Relaxed structures from a DFT study of an adlayer of atomic Ti on Si/Ti-terminated C54-TiSi2(131) (axes a < b < c)

They can include metastable forms and reference structures, such as a clean host or a free molecule. Learned potentials proposed many of the starting structures, and made any amorphous part.

A slab (Si48Ti32, net moment 1.8 μB), relaxed in rev-vdW-DF2 with the first 36 atoms held:
80
Lattice="11.2998 0 0 -0.3276 9.7828 0 0 0 25" pbc="T T F"
Ti 2.534 0.134 6.02
Si -0.004 1.211 6
Si 8.731 2.317 6.04
Ti 6.192 3.394 6.02
Si 3.653 4.472 6
Si 1.088 5.578 6.04
Ti 9.849 6.655 6.02
Si 7.311 7.733 6
Si 4.746 8.839 6.04
Si 6.667 0.95 6.575
Si 4.103 2.057 6.615
Ti 1.564 3.134 6.596
Si 10.325 4.211 6.575
Si 7.76 5.317 6.615
Ti 5.221 6.395 6.596
Si 2.682 7.472 6.575
Si 0.117 8.578 6.615
Ti 8.879 9.656 6.596
Si 4.083 0.167 8.302
Si 1.518 1.274 8.342
Ti 10.279 2.351 8.322
Si 7.74 3.428 8.302
Si 5.175 4.535 8.342
Ti 2.636 5.612 8.322
Si 0.098 6.689 8.302
Si 8.832 7.796 8.342
Ti 6.294 8.873 8.322
Si 8.189 1.013 8.918
Ti 5.651 2.09 8.898
Si 3.112 3.168 8.878
Si 0.547 4.274 8.918
Ti 9.308 5.351 8.898
Si 6.769 6.428 8.878
Si 4.204 7.535 8.918
Ti 1.666 8.612 8.898
Si 10.427 9.69 8.878
Si 5.592 0.214 10.629
Si 0.525 2.396 10.617
Si 9.257 3.461 10.632
Ti 6.719 4.57 10.629
Si 4.155 5.662 10.591
Si 7.852 8.933 10.648
Ti 3.062 1.364 10.686
Si 1.554 6.766 10.687
Ti 10.367 7.871 10.73
Si 3.124 8.651 11.07
Si 7.167 2.101 11.181
Si 4.633 3.287 11.189
Si 10.847 5.386 11.184
Si 8.293 6.507 11.167
Ti 5.749 7.553 11.24
Ti 2.086 4.335 11.252
Si 0.648 9.776 11.285
Ti 9.751 1.03 11.35
Si 8.232 4.637 12.795
Ti 3.123 6.8 12.841
Si 4.572 1.507 12.893
Ti 10.785 3.504 12.901
Si 5.611 5.605 12.892
Ti 7.15 0.21 13.001
Si 0.682 7.831 13.045
Si 4.529 8.891 13.017
Si 2.147 2.59 13.125
Si 8.526 2.285 13.319
Si 7.431 7.422 13.287
Si 9.379 8.951 13.259
Si 0.303 1.091 13.418
Ti 2.596 0.059 13.492
Si 1.01 5.429 13.507
Ti 9.808 6.432 13.529
Ti 6.169 3.256 13.597
Si 3.588 4.541 13.855
Ti 5.388 7.385 14.711
Ti 9.764 1.037 14.991
Ti 5.289 0.344 15.133
Ti 9.247 3.97 15.059
Ti 7.243 5.496 15.081
Ti 3.925 2.484 15.188
Ti 7.629 8.786 15.382
Ti 7.362 1.875 15.599

A slab (Si48Ti32), relaxed in rev-vdW-DF2 with the first 36 atoms held:
80
Lattice="11.2998 0 0 -0.3276 9.7828 0 0 0 25" pbc="T T F"
Ti 2.534 0.134 6.02
Si -0.004 1.211 6
Si 8.731 2.317 6.04
Ti 6.192 3.394 6.02
Si 3.653 4.472 6
Si 1.088 5.578 6.04
Ti 9.849 6.655 6.02
Si 7.311 7.733 6
Si 4.746 8.839 6.04
Si 6.667 0.95 6.575
Si 4.103 2.057 6.615
Ti 1.564 3.134 6.596
Si 10.325 4.211 6.575
Si 7.76 5.317 6.615
Ti 5.221 6.395 6.596
Si 2.682 7.472 6.575
Si 0.117 8.578 6.615
Ti 8.879 9.656 6.596
Si 4.083 0.167 8.302
Si 1.518 1.274 8.342
Ti 10.279 2.351 8.322
Si 7.74 3.428 8.302
Si 5.175 4.535 8.342
Ti 2.636 5.612 8.322
Si 0.098 6.689 8.302
Si 8.832 7.796 8.342
Ti 6.294 8.873 8.322
Si 8.189 1.013 8.918
Ti 5.651 2.09 8.898
Si 3.112 3.168 8.878
Si 0.547 4.274 8.918
Ti 9.308 5.351 8.898
Si 6.769 6.428 8.878
Si 4.204 7.535 8.918
Ti 1.666 8.612 8.898
Si 10.427 9.69 8.878
Si 5.591 0.236 10.649
Si 0.513 2.383 10.588
Si 9.263 3.476 10.627
Si 4.167 5.661 10.615
Si 7.849 8.913 10.613
Ti 3.041 1.331 10.673
Ti 6.698 4.574 10.67
Si 1.589 6.785 10.71
Ti 10.376 7.884 10.69
Si 3.165 8.648 11.127
Si 4.623 3.251 11.193
Ti 2.071 4.315 11.234
Si 10.863 5.437 11.153
Si 8.322 6.474 11.179
Si 0.953 0.011 11.314
Ti 9.738 1.056 11.263
Si 7.232 2.116 11.255
Ti 5.729 7.568 11.3
Ti 10.799 3.567 12.797
Si 8.32 4.52 12.791
Ti 7.131 0.146 12.896
Si 4.525 1.487 12.941
Ti 3.176 6.771 12.935
Si 1.947 2.447 13.005
Si 5.661 5.662 13.043
Si 0.696 7.833 13.01
Si 9.484 9.025 13.079
Si 7.518 7.417 13.242
Si 4.462 8.912 13.228
Si 3.478 4.283 13.42
Ti 2.48 0.077 13.532
Si 1.015 5.432 13.508
Ti 9.863 6.456 13.498
Ti 6.24 3.21 13.588
Si 11.17 1.226 13.741
Ti 5.672 7.6 14.845
Si 7.947 1.607 14.901
Ti 9.273 3.782 14.945
Ti 7.378 5.542 15.135
Ti 5.618 0.63 15.167
Ti 3.828 2.571 15.224
Ti 8.02 8.879 15.193
Ti 4.755 5.056 15.401
Ti 6.384 3.087 16.27

A slab (Si48Ti34, net moment 2 μB), relaxed in rev-vdW-DF2 with the first 36 atoms held:
82
Lattice="11.2998 0 0 -0.3276 9.7828 0 0 0 25" pbc="T T F"
Ti 2.534 0.134 6.02
Si -0.004 1.211 6
Si 8.731 2.317 6.04
Ti 6.192 3.394 6.02
Si 3.653 4.472 6
Si 1.088 5.578 6.04
Ti 9.849 6.655 6.02
Si 7.311 7.733 6
Si 4.746 8.839 6.04
Si 6.667 0.95 6.575
Si 4.103 2.057 6.615
Ti 1.564 3.134 6.596
Si 10.325 4.211 6.575
Si 7.76 5.317 6.615
Ti 5.221 6.395 6.596
Si 2.682 7.472 6.575
Si 0.117 8.578 6.615
Ti 8.879 9.656 6.596
Si 4.083 0.167 8.302
Si 1.518 1.274 8.342
Ti 10.279 2.351 8.322
Si 7.74 3.428 8.302
Si 5.175 4.535 8.342
Ti 2.636 5.612 8.322
Si 0.098 6.689 8.302
Si 8.832 7.796 8.342
Ti 6.294 8.873 8.322
Si 8.189 1.013 8.918
Ti 5.651 2.09 8.898
Si 3.112 3.168 8.878
Si 0.547 4.274 8.918
Ti 9.308 5.351 8.898
Si 6.769 6.428 8.878
Si 4.204 7.535 8.918
Ti 1.666 8.612 8.898
Si 10.427 9.69 8.878
Si 5.579 0.219 10.644
Si 0.529 2.402 10.608
Si 9.255 3.477 10.638
Ti 6.719 4.575 10.636
Si 4.163 5.663 10.604
Si 7.84 8.928 10.63
Ti 3.066 1.363 10.686
Si 1.566 6.756 10.657
Ti 10.361 7.855 10.703
Si 3.137 8.638 11.074
Si 7.151 2.098 11.17
Si 4.632 3.284 11.195
Si 10.852 5.378 11.213
Si 8.294 6.504 11.17
Si 0.676 9.74 11.186
Ti 9.727 1.041 11.313
Ti 2.083 4.351 11.255
Ti 5.744 7.561 11.257
Si 8.222 4.673 12.829
Si 4.561 1.5 12.919
Ti 10.805 3.466 12.946
Si 5.606 5.612 12.913
Ti 3.112 6.795 12.855
Ti 7.156 0.209 13.022
Si 0.658 7.816 12.993
Si 2.156 2.616 13.091
Si 4.515 8.889 13.056
Si 0.212 0.957 13.205
Si 9.388 8.952 13.192
Si 8.492 2.33 13.267
Si 7.425 7.423 13.288
Ti 2.533 0.06 13.55
Ti 6.156 3.276 13.629
Si 0.998 5.404 13.586
Ti 9.805 6.466 13.559
Si 3.593 4.553 13.894
Ti 5.416 7.401 14.746
Ti 9.748 1.102 14.954
Ti 9.276 3.944 15.079
Ti 7.286 5.565 15.109
Ti 5.247 0.33 15.164
Ti 3.804 2.456 15.206
Ti -0.024 9.035 15.162
Ti 0.925 2.111 15.259
Ti 7.836 8.722 15.383
Ti 7.341 1.853 15.574

A slab (Si48Ti34, net moment 0.4 μB), relaxed in rev-vdW-DF2 with the first 36 atoms held:
82
Lattice="11.2998 0 0 -0.3276 9.7828 0 0 0 25" pbc="T T F"
Ti 2.534 0.134 6.02
Si -0.004 1.211 6
Si 8.731 2.317 6.04
Ti 6.192 3.394 6.02
Si 3.653 4.472 6
Si 1.088 5.578 6.04
Ti 9.849 6.655 6.02
Si 7.311 7.733 6
Si 4.746 8.839 6.04
Si 6.667 0.95 6.575
Si 4.103 2.057 6.615
Ti 1.564 3.134 6.596
Si 10.325 4.211 6.575
Si 7.76 5.317 6.615
Ti 5.221 6.395 6.596
Si 2.682 7.472 6.575
Si 0.117 8.578 6.615
Ti 8.879 9.656 6.596
Si 4.083 0.167 8.302
Si 1.518 1.274 8.342
Ti 10.279 2.351 8.322
Si 7.74 3.428 8.302
Si 5.175 4.535 8.342
Ti 2.636 5.612 8.322
Si 0.098 6.689 8.302
Si 8.832 7.796 8.342
Ti 6.294 8.873 8.322
Si 8.189 1.013 8.918
Ti 5.651 2.09 8.898
Si 3.112 3.168 8.878
Si 0.547 4.274 8.918
Ti 9.308 5.351 8.898
Si 6.769 6.428 8.878
Si 4.204 7.535 8.918
Ti 1.666 8.612 8.898
Si 10.427 9.69 8.878
Si 5.6 0.202 10.63
Ti 3.059 1.306 10.585
Si 0.518 2.393 10.571
Si 9.25 3.497 10.64
Ti 6.694 4.596 10.669
Si 4.154 5.704 10.674
Si 1.612 6.79 10.693
Ti 10.356 7.849 10.689
Si 7.813 8.942 10.657
Si 4.572 3.306 11.134
Si 7.176 2.096 11.159
Si 10.864 5.4 11.198
Si 8.275 6.523 11.19
Si 3.228 8.641 11.22
Si 0.667 9.732 11.161
Ti 9.702 1.068 11.314
Ti 2.068 4.358 11.252
Ti 5.716 7.595 11.377
Si 4.623 1.333 12.635
Si 2.192 2.422 12.815
Ti 10.834 3.459 12.883
Si 8.229 4.701 12.862
Ti 3.149 6.834 13.05
Si 0.669 7.791 12.953
Ti 7.132 0.264 13.113
Si 9.413 8.996 13.133
Si 0.162 0.974 13.197
Si 5.577 5.735 13.199
Si 7.437 7.445 13.322
Ti 2.466 0.025 13.414
Si 8.489 2.397 13.353
Ti 6.067 3.28 13.39
Ti 9.839 6.513 13.512
Si 3.344 4.299 13.696
Si 0.966 5.39 13.704
Si 4.455 9.061 13.836
Ti 4.09 2.026 14.95
Ti 9.749 1.14 14.994
Ti 1.07 2.272 15.079
Ti 9.604 4.056 15.092
Ti 5.76 7.5 15.121
Ti 7.418 5.506 15.214
Ti 0.032 9.107 15.152
Ti 8.538 8.238 15.387
Ti 4.989 4.647 15.519
Ti 7.213 2.602 15.595

A slab (Si48Ti34, net moment 3.6 μB), relaxed in rev-vdW-DF2 with the first 36 atoms held:
82
Lattice="11.2998 0 0 -0.3276 9.7828 0 0 0 25" pbc="T T F"
Ti 2.534 0.134 6.02
Si -0.004 1.211 6
Si 8.731 2.317 6.04
Ti 6.192 3.394 6.02
Si 3.653 4.472 6
Si 1.088 5.578 6.04
Ti 9.849 6.655 6.02
Si 7.311 7.733 6
Si 4.746 8.839 6.04
Si 6.667 0.95 6.575
Si 4.103 2.057 6.615
Ti 1.564 3.134 6.596
Si 10.325 4.211 6.575
Si 7.76 5.317 6.615
Ti 5.221 6.395 6.596
Si 2.682 7.472 6.575
Si 0.117 8.578 6.615
Ti 8.879 9.656 6.596
Si 4.083 0.167 8.302
Si 1.518 1.274 8.342
Ti 10.279 2.351 8.322
Si 7.74 3.428 8.302
Si 5.175 4.535 8.342
Ti 2.636 5.612 8.322
Si 0.098 6.689 8.302
Si 8.832 7.796 8.342
Ti 6.294 8.873 8.322
Si 8.189 1.013 8.918
Ti 5.651 2.09 8.898
Si 3.112 3.168 8.878
Si 0.547 4.274 8.918
Ti 9.308 5.351 8.898
Si 6.769 6.428 8.878
Si 4.204 7.535 8.918
Ti 1.666 8.612 8.898
Si 10.427 9.69 8.878
Si 5.599 0.213 10.628
Ti 3.079 1.315 10.621
Si 0.523 2.382 10.569
Si 9.242 3.476 10.629
Si 4.157 5.675 10.627
Ti 6.705 4.592 10.662
Si 1.566 6.79 10.715
Si 7.848 8.945 10.658
Ti 10.364 7.886 10.75
Si 3.154 8.623 11.101
Si 7.172 2.115 11.163
Si 4.614 3.285 11.17
Ti 2.059 4.351 11.217
Si 10.847 5.419 11.184
Si 8.288 6.524 11.185
Ti 5.75 7.568 11.278
Si 0.663 9.774 11.258
Ti 9.745 1.046 11.361
Si 2.141 2.4 12.791
Ti 10.786 3.478 12.832
Si 8.224 4.688 12.836
Si 4.596 1.484 12.851
Ti 3.144 6.78 12.944
Ti 7.149 0.266 13.001
Si 5.611 5.701 13.046
Si 0.693 7.837 13.064
Si 4.524 8.894 13.083
Si 8.519 2.337 13.35
Si 7.46 7.477 13.334
Si 9.377 9.029 13.336
Si 0.269 0.987 13.421
Ti 2.593 0.052 13.511
Si 3.321 4.33 13.507
Ti 9.808 6.491 13.506
Ti 6.132 3.296 13.572
Si 0.941 5.437 13.654
Ti 1 3.038 14.938
Ti 5.504 7.577 14.86
Ti 9.444 4.018 15.048
Ti 5.352 0.474 15.142
Ti 9.839 1.234 15.093
Ti 3.757 2.44 15.136
Ti 7.297 5.546 15.15
Ti 4.702 5.042 15.383
Ti 7.661 8.986 15.412
Ti 7.317 2.161 15.653

A slab (Si48Ti34, net moment 2 μB), relaxed in rev-vdW-DF2 with the first 36 atoms held:
82
Lattice="11.2998 0 0 -0.3276 9.7828 0 0 0 25" pbc="T T F"
Ti 2.534 0.134 6.02
Si -0.004 1.211 6
Si 8.731 2.317 6.04
Ti 6.192 3.394 6.02
Si 3.653 4.472 6
Si 1.088 5.578 6.04
Ti 9.849 6.655 6.02
Si 7.311 7.733 6
Si 4.746 8.839 6.04
Si 6.667 0.95 6.575
Si 4.103 2.057 6.615
Ti 1.564 3.134 6.596
Si 10.325 4.211 6.575
Si 7.76 5.317 6.615
Ti 5.221 6.395 6.596
Si 2.682 7.472 6.575
Si 0.117 8.578 6.615
Ti 8.879 9.656 6.596
Si 4.083 0.167 8.302
Si 1.518 1.274 8.342
Ti 10.279 2.351 8.322
Si 7.74 3.428 8.302
Si 5.175 4.535 8.342
Ti 2.636 5.612 8.322
Si 0.098 6.689 8.302
Si 8.832 7.796 8.342
Ti 6.294 8.873 8.322
Si 8.189 1.013 8.918
Ti 5.651 2.09 8.898
Si 3.112 3.168 8.878
Si 0.547 4.274 8.918
Ti 9.308 5.351 8.898
Si 6.769 6.428 8.878
Si 4.204 7.535 8.918
Ti 1.666 8.612 8.898
Si 10.427 9.69 8.878
Si 5.578 0.219 10.644
Si 0.529 2.402 10.609
Si 9.255 3.477 10.638
Ti 6.72 4.575 10.635
Si 4.163 5.663 10.604
Si 7.84 8.929 10.63
Ti 3.066 1.363 10.686
Si 1.566 6.755 10.657
Ti 10.361 7.855 10.702
Si 3.137 8.638 11.074
Si 7.151 2.097 11.169
Si 4.632 3.285 11.194
Si 10.852 5.378 11.213
Si 8.295 6.504 11.169
Si 0.676 9.74 11.187
Ti 9.727 1.042 11.313
Ti 2.083 4.351 11.255
Ti 5.744 7.561 11.258
Si 8.222 4.674 12.83
Si 4.56 1.5 12.917
Ti 10.805 3.466 12.947
Si 5.608 5.612 12.912
Ti 3.112 6.795 12.856
Ti 7.156 0.208 13.022
Si 0.657 7.817 12.991
Si 2.156 2.618 13.094
Si 4.515 8.889 13.056
Si 0.211 0.957 13.205
Si 9.389 8.952 13.191
Si 8.492 2.331 13.266
Si 7.425 7.423 13.287
Ti 2.533 0.062 13.551
Ti 6.156 3.276 13.627
Si 0.998 5.405 13.588
Ti 9.805 6.466 13.561
Si 3.596 4.554 13.896
Ti 5.416 7.401 14.746
Ti 9.745 1.101 14.954
Ti 9.275 3.943 15.08
Ti 7.287 5.565 15.11
Ti 5.24 0.331 15.165
Ti 3.808 2.456 15.206
Ti -0.026 9.031 15.16
Ti 0.929 2.105 15.261
Ti 7.84 8.719 15.383
Ti 7.338 1.852 15.572

A slab (Si48Ti36), relaxed in rev-vdW-DF2 with the first 36 atoms held:
84
Lattice="11.2998 0 0 -0.3276 9.7828 0 0 0 25" pbc="T T F"
Ti 2.534 0.134 6.02
Si -0.004 1.211 6
Si 8.731 2.317 6.04
Ti 6.192 3.394 6.02
Si 3.653 4.472 6
Si 1.088 5.578 6.04
Ti 9.849 6.655 6.02
Si 7.311 7.733 6
Si 4.746 8.839 6.04
Si 6.667 0.95 6.575
Si 4.103 2.057 6.615
Ti 1.564 3.134 6.596
Si 10.325 4.211 6.575
Si 7.76 5.317 6.615
Ti 5.221 6.395 6.596
Si 2.682 7.472 6.575
Si 0.117 8.578 6.615
Ti 8.879 9.656 6.596
Si 4.083 0.167 8.302
Si 1.518 1.274 8.342
Ti 10.279 2.351 8.322
Si 7.74 3.428 8.302
Si 5.175 4.535 8.342
Ti 2.636 5.612 8.322
Si 0.098 6.689 8.302
Si 8.832 7.796 8.342
Ti 6.294 8.873 8.322
Si 8.189 1.013 8.918
Ti 5.651 2.09 8.898
Si 3.112 3.168 8.878
Si 0.547 4.274 8.918
Ti 9.308 5.351 8.898
Si 6.769 6.428 8.878
Si 4.204 7.535 8.918
Ti 1.666 8.612 8.898
Si 10.427 9.69 8.878
Si 5.587 0.223 10.642
Ti 3.049 1.303 10.614
Si 0.475 2.419 10.613
Si 9.244 3.483 10.642
Ti 6.707 4.564 10.614
Si 4.133 5.68 10.613
Si 1.602 6.744 10.642
Ti 10.364 7.825 10.614
Si 7.79 8.941 10.613
Si 7.186 2.115 11.213
Si 10.844 5.376 11.213
Si 3.201 8.637 11.213
Si 0.909 0.042 11.273
Ti 9.709 1.067 11.32
Si 4.567 3.303 11.273
Ti 2.067 4.328 11.32
Si 8.224 6.564 11.273
Ti 5.724 7.588 11.32
Si 4.625 1.306 12.673
Si 8.282 4.567 12.673
Si 0.64 7.827 12.673
Si 2.048 2.262 12.751
Si 5.706 5.523 12.751
Si 9.363 8.784 12.751
Ti 7.083 0.248 12.998
Ti 10.741 3.509 12.998
Ti 3.098 6.769 12.998
Ti 6.191 3.179 13.53
Ti 9.849 6.44 13.53
Ti 2.206 9.7 13.53
Si 8.712 2.105 13.64
Si 1.07 5.366 13.64
Si 4.728 8.627 13.64
Si 11.231 0.935 13.87
Si 3.588 4.196 13.87
Si 7.246 7.457 13.87
Ti 1.428 2.938 15
Ti 5.085 6.199 15
Ti 8.743 9.46 14.999
Ti 4.662 1.024 15.107
Ti 8.32 4.285 15.107
Ti 0.678 7.546 15.107
Ti 7.341 1.61 15.618
Ti 10.999 4.871 15.618
Ti 3.356 8.132 15.618
Ti 10.071 2.307 15.84
Ti 2.429 5.568 15.84
Ti 6.086 8.829 15.84

A slab (Si48Ti36, net moment 2.2 μB), relaxed in rev-vdW-DF2 with the first 36 atoms held:
84
Lattice="11.2998 0 0 -0.3276 9.7828 0 0 0 25" pbc="T T F"
Ti 2.534 0.134 6.02
Si -0.004 1.211 6
Si 8.731 2.317 6.04
Ti 6.192 3.394 6.02
Si 3.653 4.472 6
Si 1.088 5.578 6.04
Ti 9.849 6.655 6.02
Si 7.311 7.733 6
Si 4.746 8.839 6.04
Si 6.667 0.95 6.575
Si 4.103 2.057 6.615
Ti 1.564 3.134 6.596
Si 10.325 4.211 6.575
Si 7.76 5.317 6.615
Ti 5.221 6.395 6.596
Si 2.682 7.472 6.575
Si 0.117 8.578 6.615
Ti 8.879 9.656 6.596
Si 4.083 0.167 8.302
Si 1.518 1.274 8.342
Ti 10.279 2.351 8.322
Si 7.74 3.428 8.302
Si 5.175 4.535 8.342
Ti 2.636 5.612 8.322
Si 0.098 6.689 8.302
Si 8.832 7.796 8.342
Ti 6.294 8.873 8.322
Si 8.189 1.013 8.918
Ti 5.651 2.09 8.898
Si 3.112 3.168 8.878
Si 0.547 4.274 8.918
Ti 9.308 5.351 8.898
Si 6.769 6.428 8.878
Si 4.204 7.535 8.918
Ti 1.666 8.612 8.898
Si 10.427 9.69 8.878
Si 5.571 0.22 10.646
Si 0.508 2.422 10.633
Si 9.231 3.484 10.65
Si 4.179 5.665 10.61
Si 1.601 6.743 10.645
Si 7.838 8.931 10.598
Ti 3.05 1.325 10.669
Ti 6.712 4.592 10.653
Ti 10.379 7.855 10.67
Si 7.163 2.111 11.148
Si 8.292 6.517 11.139
Si 0.972 0.013 11.188
Si 4.645 3.239 11.153
Si 10.816 5.359 11.152
Si 3.174 8.63 11.178
Ti 9.725 1.067 11.293
Ti 2.076 4.322 11.3
Ti 5.737 7.583 11.293
Ti 7.187 0.21 12.926
Si 4.565 1.441 12.896
Si 8.262 4.707 12.862
Si 0.605 8.001 12.885
Ti 10.803 3.516 13.046
Ti 3.206 6.726 12.981
Si 2.017 2.475 13.119
Si 5.734 5.709 13.088
Si 9.338 9.028 13.128
Si 3.794 4.164 13.236
Si 0.081 0.949 13.322
Si 8.49 2.418 13.299
Si 0.883 5.633 13.258
Si 7.432 7.447 13.252
Si 4.529 8.908 13.332
Ti 6.157 3.27 13.497
Ti 9.836 6.582 13.548
Ti 2.501 0.029 13.617
Ti 9.502 1.101 15.031
Ti 2.036 4.387 15.005
Ti 5.618 7.535 14.994
Ti 5.96 0.815 15.065
Ti 7.516 5.626 15.133
Ti 1.705 7.197 15.108
Ti 3.703 2.341 15.194
Ti 10.952 8.883 15.198
Ti 4.678 5.09 15.345
Ti 0.818 2.06 15.397
Ti 8.107 8.512 15.363
Ti 10.913 5.162 15.451

A slab (Si48Ti36, net moment 1.4 μB), relaxed in rev-vdW-DF2 with the first 36 atoms held:
84
Lattice="11.2998 0 0 -0.3276 9.7828 0 0 0 25" pbc="T T F"
Ti 2.534 0.134 6.02
Si -0.004 1.211 6
Si 8.731 2.317 6.04
Ti 6.192 3.394 6.02
Si 3.653 4.472 6
Si 1.088 5.578 6.04
Ti 9.849 6.655 6.02
Si 7.311 7.733 6
Si 4.746 8.839 6.04
Si 6.667 0.95 6.575
Si 4.103 2.057 6.615
Ti 1.564 3.134 6.596
Si 10.325 4.211 6.575
Si 7.76 5.317 6.615
Ti 5.221 6.395 6.596
Si 2.682 7.472 6.575
Si 0.117 8.578 6.615
Ti 8.879 9.656 6.596
Si 4.083 0.167 8.302
Si 1.518 1.274 8.342
Ti 10.279 2.351 8.322
Si 7.74 3.428 8.302
Si 5.175 4.535 8.342
Ti 2.636 5.612 8.322
Si 0.098 6.689 8.302
Si 8.832 7.796 8.342
Ti 6.294 8.873 8.322
Si 8.189 1.013 8.918
Ti 5.651 2.09 8.898
Si 3.112 3.168 8.878
Si 0.547 4.274 8.918
Ti 9.308 5.351 8.898
Si 6.769 6.428 8.878
Si 4.204 7.535 8.918
Ti 1.666 8.612 8.898
Si 10.427 9.69 8.878
Si 5.588 0.222 10.643
Si 0.529 2.397 10.596
Si 9.244 3.485 10.64
Si 4.165 5.675 10.624
Si 7.835 8.934 10.616
Ti 3.059 1.322 10.661
Ti 6.709 4.595 10.661
Si 1.603 6.749 10.663
Ti 10.362 7.86 10.666
Si 7.175 2.118 11.151
Si 4.613 3.267 11.18
Si 10.825 5.386 11.163
Si 8.3 6.511 11.17
Si 3.185 8.623 11.166
Si 0.656 9.768 11.168
Ti 9.722 1.073 11.312
Ti 2.074 4.326 11.305
Ti 5.735 7.576 11.298
Si 4.568 1.422 12.888
Ti 10.886 3.458 12.905
Si 8.261 4.724 12.913
Si 0.628 7.946 12.902
Ti 7.206 0.25 12.957
Ti 3.141 6.779 12.988
Si 2.067 2.462 13.126
Si 5.685 5.744 13.121
Si 9.354 9.001 13.123
Si 0.162 0.905 13.277
Si 3.744 4.257 13.325
Si 0.835 5.665 13.349
Si 7.433 7.464 13.279
Si 4.536 8.884 13.314
Si 8.528 2.454 13.359
Ti 6.13 3.278 13.427
Ti 2.533 0.017 13.544
Ti 9.808 6.561 13.504
Ti 9.648 1.092 14.986
Ti 1.885 4.294 15.012
Ti 5.609 7.559 15.017
Ti 5.856 0.675 15.105
Ti 3.766 2.409 15.182
Ti 9.8 4.098 15.156
Ti 7.471 5.618 15.22
Ti -0.234 8.827 15.152
Ti 0.811 2.02 15.402
Ti 8.062 8.637 15.38
Ti 4.94 4.794 15.482
Ti 7.392 2.851 15.735

A slab (Si48Ti38, net moment 0.6 μB), relaxed in rev-vdW-DF2 with the first 36 atoms held:
86
Lattice="11.2998 0 0 -0.3276 9.7828 0 0 0 25" pbc="T T F"
Ti 2.534 0.134 6.02
Si -0.004 1.211 6
Si 8.731 2.317 6.04
Ti 6.192 3.394 6.02
Si 3.653 4.472 6
Si 1.088 5.578 6.04
Ti 9.849 6.655 6.02
Si 7.311 7.733 6
Si 4.746 8.839 6.04
Si 6.667 0.95 6.575
Si 4.103 2.057 6.615
Ti 1.564 3.134 6.596
Si 10.325 4.211 6.575
Si 7.76 5.317 6.615
Ti 5.221 6.395 6.596
Si 2.682 7.472 6.575
Si 0.117 8.578 6.615
Ti 8.879 9.656 6.596
Si 4.083 0.167 8.302
Si 1.518 1.274 8.342
Ti 10.279 2.351 8.322
Si 7.74 3.428 8.302
Si 5.175 4.535 8.342
Ti 2.636 5.612 8.322
Si 0.098 6.689 8.302
Si 8.832 7.796 8.342
Ti 6.294 8.873 8.322
Si 8.189 1.013 8.918
Ti 5.651 2.09 8.898
Si 3.112 3.168 8.878
Si 0.547 4.274 8.918
Ti 9.308 5.351 8.898
Si 6.769 6.428 8.878
Si 4.204 7.535 8.918
Ti 1.666 8.612 8.898
Si 10.427 9.69 8.878
Si 5.581 0.22 10.643
Si 0.529 2.417 10.631
Si 9.243 3.481 10.643
Si 4.184 5.659 10.582
Si 1.566 6.732 10.631
Si 7.84 8.944 10.63
Ti 3.065 1.336 10.679
Ti 6.726 4.588 10.659
Ti 10.37 7.865 10.673
Si 4.645 3.257 11.144
Si 3.124 8.62 11.091
Si 7.158 2.102 11.171
Si 10.807 5.375 11.171
Si 8.292 6.526 11.174
Si 0.662 9.772 11.182
Ti 9.736 1.065 11.312
Ti 2.079 4.339 11.316
Ti 5.75 7.573 11.264
Si 4.555 1.499 12.907
Si 8.22 4.698 12.887
Ti 3.209 6.718 12.868
Ti 7.149 0.258 13.045
Ti 10.849 3.515 12.999
Si 0.611 7.997 12.952
Si 5.706 5.729 13.083
Si 4.504 8.902 13.062
Si 9.352 9.02 13.149
Si 2.049 2.506 13.153
Si 0.176 0.938 13.279
Si 8.524 2.357 13.28
Si 3.795 4.217 13.259
Si 0.865 5.723 13.341
Si 7.408 7.494 13.28
Ti 9.757 6.553 13.516
Ti 2.539 0.041 13.571
Ti 6.17 3.285 13.615
Ti 5.481 7.624 14.883
Ti 9.71 1.1 15
Ti 1.989 4.409 15.007
Ti 9.353 3.896 15.142
Ti 5.201 0.409 15.179
Ti 3.786 2.524 15.208
Ti 7.358 5.676 15.172
Ti 2.194 7.405 15.18
Ti -0.219 8.829 15.251
Ti 0.813 2.098 15.415
Ti 4.446 5.36 15.388
Ti 7.992 8.687 15.391
Ti 7.33 1.888 15.599
Ti -0.169 6.037 15.703
